Relaxed structures: R3m NiS(10-11) on P63/mmc WSe2(0001)

1 cell of NiS(10-11) on 3 of WSe2(0001), with [1-10-1] along [1-100]; the film is strained by +4.5% and −2.3% in the plane and −0.8% along its normal. The learned potential PET-MAD placed the film on the substrate, for up to three pairs of terminations. DFT then relaxed up to 6 Å on each side of the interface, with the rest of the substrate held and the rest of the film rigid, and the same atoms of each slab alone.

The interface (12 Ni, 12 S, 24 Se and 12 W atoms), relaxed in r2SCAN+rVV10:
60
Lattice="0 5.7146 0 -4.949 -2.8573 0 0 0 50.4" pbc="T T F"
Se -4.942 0.946 7.152
Se -1.643 0.946 7.152
Se -3.293 3.803 7.152
W -4.945 -0.959 8.815
W -3.296 1.898 8.815
W -1.646 4.755 8.815
Se -4.945 0.945 10.476
Se -1.646 0.945 10.476
Se -3.295 3.802 10.476
Se -1.65 -0.952 13.792
Se -3.299 1.905 13.792
Se 0 1.905 13.792
W -3.299 -1.905 15.458
W -1.65 0.952 15.458
W 0 3.81 15.458
Se -1.65 -0.952 17.124
Se -3.299 1.905 17.124
Se 0 1.905 17.124
Se -3.299 -1.905 20.333
Se -1.65 0.952 20.333
Se 0 3.81 20.333
W -1.65 -0.952 22
W -3.299 1.905 22
W 0 1.905 22
Se -3.299 -1.905 23.666
Se -1.65 0.952 23.666
Se 0 3.81 23.666
Se -3.306 -0.013 26.909
Se -0.013 -0.008 26.912
Se -1.664 2.848 26.912
W -3.316 1.886 28.572
W -0.006 1.903 28.572
W -1.662 4.753 28.58
Se -0.007 0.007 30.228
Se -1.674 2.835 30.228
Se -3.302 -0.015 30.262
S -0.55 4.113 32.896
Ni -2.361 -0.555 33.364
Ni -3.759 1.682 34.098
Ni -0.049 2.394 34.098
S -3.472 -1.917 34.493
S -1.737 1.087 34.494
S -4.92 0.922 35.793
Ni -1.883 -0.832 36.031
Ni -4.277 -0.927 36.84
Ni -2.996 1.289 36.838
S -1.046 0.593 37.565
S -2.699 3.445 37.564
S -4.059 0.427 38.592
Ni -0.999 4.37 38.888
Ni -3.341 -1.474 39.755
Ni -2.054 0.752 39.757
S -0.095 -0.022 40.447
S -1.69 2.93 40.444
S -3.191 -0.079 41.61
Ni -0.156 3.881 41.942
Ni -1.154 0.45 42.352
Ni -2.633 3.605 42.352
S -1.177 2.401 43.329
S -4.332 2.65 43.326

The strained slab of R3m NiS(10-11) alone (12 Ni and 12 S atoms), relaxed in r2SCAN+rVV10:
24
Lattice="0 5.7146 0 -4.949 -2.8573 0 0 0 24" pbc="T T F"
S -0.248 4.653 6.858
S -1.56 1.79 7.049
Ni -1.969 -0.13 7.719
Ni -4.755 -0.075 7.792
Ni -3.417 1.969 8.179
S -3.336 -1.592 8.574
S -4.76 1.084 9.666
Ni -1.748 -0.863 10.099
Ni -4.156 -0.871 10.656
Ni -2.931 1.36 10.845
S -0.958 0.699 11.392
S -2.696 3.447 11.577
S -4.027 0.399 12.514
Ni -0.968 4.343 12.81
Ni -3.309 -1.501 13.677
Ni -2.022 0.724 13.678
S -1.659 2.902 14.366
S -0.064 5.664 14.369
S -3.159 -0.106 15.532
Ni -0.124 3.853 15.864
Ni -1.123 0.423 16.273
Ni -2.602 3.578 16.274
S -4.301 2.623 17.248
S -1.146 2.374 17.251
